Relaxed structures: BaSn on amorphous SiO2

The learned potential PET-MAD made the oxide and the electrode by melting and quenching. DFT then relaxed the atoms toward forces of 0.1 eV/Å.

A periodic stack of oxide and electrode (Ba14O68Si34Sn13), relaxed in r2SCAN:
129
Lattice="10.5 0 0 0 10.5 0 0 0 26.4357" pbc="T T T"
O 4.888 1.872 0.187
Si 9.279 7.941 0.872
O 7.84 8.666 1.039
O 2.853 0.691 1.181
Si 6.326 9.19 1.182
O 10.351 8.998 1.429
Si 5.388 1.662 1.708
O 9.569 6.577 1.701
O 6.117 0.215 1.813
O 5.628 8.072 2.116
O 0.722 0.741 2.291
O 6.069 3.042 2.308
O 1.648 6.284 2.642
Si 2.28 1.167 2.69
Si 10.317 10.005 2.666
O 4.076 2 2.791
O 3.817 4.698 2.85
O 10.37 4.402 2.915
Si 0.053 6.002 2.865
O 8.792 10.44 3.088
Si 4.772 3.477 3.264
O 1.7 2.539 3.482
Si 2.887 5.842 3.612
Si 5.394 7.636 3.632
O 2.85 0.038 3.772
O 3.886 7.11 3.798
Si 0.242 3.19 3.934
O 9.374 2.292 3.956
O 0.425 9.338 4.021
O 6.433 6.54 4.286
O 10.094 6.709 4.255
Si 8.606 0.941 4.361
O 5.659 8.964 4.539
O 7.025 1.08 4.734
O 5.166 3.628 4.796
O 2.328 5.369 5.033
O 0.373 3.719 5.444
Si 3.112 10.488 5.358
Si 0.25 9.854 5.54
O 9.422 0.287 5.637
O 4.319 1.09 5.647
Si 9.959 6.988 5.83
Si 6.868 6.482 5.867
O 1.612 0.133 6.038
Si 5.945 1.083 5.962
O 8.366 6.99 6.146
Si 5.307 8.903 6.129
O 3.696 9.149 6.124
Si 1.428 4.691 6.342
Si 5.509 3.862 6.379
O 6.758 4.961 6.411
O 0.012 8.468 6.366
O 0.32 5.98 6.732
O 5.844 7.488 6.693
O 6.284 2.428 6.794
O 6.123 10.169 6.802
O 4.399 4.207 7.396
Ba 2.818 2.765 8.726
Ba 7.966 3.697 8.806
Ba 1.072 8.127 9.026
Ba 7.297 9.811 9.616
Sn 3.718 10.028 10.339
Sn 8.581 6.606 10.473
Sn 5.544 1.976 10.844
Ba 5.115 6.749 11.226
Sn 3.535 3.721 12.139
Ba 0.611 0.968 12.413
Ba 0.61 5.51 12.523
Sn 2.704 8.617 12.722
Sn 8.374 8.131 12.956
Ba 6.954 4.212 13.434
Ba 5.505 0.023 13.722
Sn 2.855 2.634 14.677
Sn 6.418 7.302 15.075
Sn 2.367 10.158 15.237
Ba 3.05 6.372 15.374
Sn 9.327 6.426 15.417
Sn 9.765 3.454 15.505
Ba 9.303 9.764 16.1
Sn 7.236 2.122 16.206
Sn 4.728 3.363 16.767
Ba 1.497 2.161 17.719
Ba 5.42 10.145 17.695
Ba 7.33 5.23 17.924
O 7.725 9.85 18.688
Si 0.311 9.159 19.015
O 0.403 0.34 19.565
O 1.816 8.73 19.714
O 7.11 7.54 19.767
Si 8.049 8.97 19.948
O 4.481 8.233 20.118
O 9.627 8.608 20.14
O 2.778 6.309 20.251
O 5.317 5.704 20.39
Si 2.882 7.915 20.538
Si 5.75 7.28 20.6
O 1.04 2.491 20.763
O 3.276 3.858 20.94
Si 0.526 0.944 21.036
Si 3.843 5.364 21.035
O 7.449 9.541 21.399
Si 1.901 3.48 21.727
O 1.504 0.175 22.132
O 9.747 0.835 22.086
O 1.052 4.812 22.136
O 6.016 7.544 22.17
O 2.742 8.085 22.156
O 3.943 5.824 22.6
Si 6.869 8.817 22.725
O 2.282 2.726 23.096
Si 0.264 0.174 23.234
Si 3.212 7.085 23.352
Si 0.765 5.426 23.635
O 10.008 6.454 23.551
O 5.846 9.717 23.621
O 8.037 8.232 23.667
O 10.437 9.207 23.814
O 1.986 6.373 24.141
Si 9.525 7.892 24.168
O 0.474 1.3 24.399
O 4.047 7.957 24.427
Si 1.419 2.636 24.47
O 0.636 4.081 24.588
Si 4.79 9.352 24.814
O 3.708 0.043 25.109
O 2.476 2.389 25.656
O 9.531 7.662 25.754
Si 3.441 1.216 26.213
O 5.627 9.146 26.176
